Relaxed crystal structures

ThOsBr (P-3m1), relaxed in r2SCAN+rVV10:
{"group": "P-3m1", "cell": {"a": 4.251, "c": 10.828}, "sites": [["Th", "2c", 0, 0, 0.1782], ["Os", "2d", "1/3", "2/3", 0.0229], ["Br", "2d", "1/3", "2/3", 0.6387]]}

ThIrBr (P-3m1), relaxed in r2SCAN+rVV10:
{"group": "P-3m1", "cell": {"a": 4.145, "c": 11.217}, "sites": [["Th", "2c", 0, 0, 0.1838], ["Ir", "2d", "1/3", "2/3", 0.0537], ["Br", "2d", "1/3", "2/3", 0.6357]]}

ThIrBr (P4/nmm), relaxed in r2SCAN+rVV10:
{"group": "P4/nmm", "origin": 2, "cell": {"a": 4.084, "c": 8.971}, "sites": [["Th", "2c", 0.25, 0.25, 0.212], ["Ir", "2a", 0.75, 0.25, 0], ["Br", "2c", 0.25, 0.25, 0.6225]]}

ThOsBr (P4/nmm), relaxed in r2SCAN+rVV10:
{"group": "P4/nmm", "origin": 2, "cell": {"a": 4.014, "c": 9.373}, "sites": [["Th", "2c", 0.25, 0.25, 0.2077], ["Os", "2a", 0.75, 0.25, 0], ["Br", "2c", 0.25, 0.25, 0.6245]]}

ThOsBr (P63/mmc), relaxed in r2SCAN+rVV10:
{"group": "P6_3/mmc", "cell": {"a": 4.256, "c": 21.73}, "sites": [["Th", "4e", 0, 0, 0.1607], ["Os", "2c", "1/3", "2/3", 0.25], ["Os", "2d", "1/3", "2/3", 0.75], ["Br", "4f", "1/3", "2/3", 0.0687]]}

ThCBr (P21/c), relaxed in r2SCAN+rVV10:
{"group": "P2_1/a", "cell": {"a": 6.671, "b": 4.23, "c": 10.274, "beta": 103.01}, "sites": [["Th", "4e", 0.8606, 0.5471, 0.1432], ["C", "4e", 0.9743, 0.117, 0.0425], ["Br", "4e", 0.2696, 0.4608, 0.3466]]}
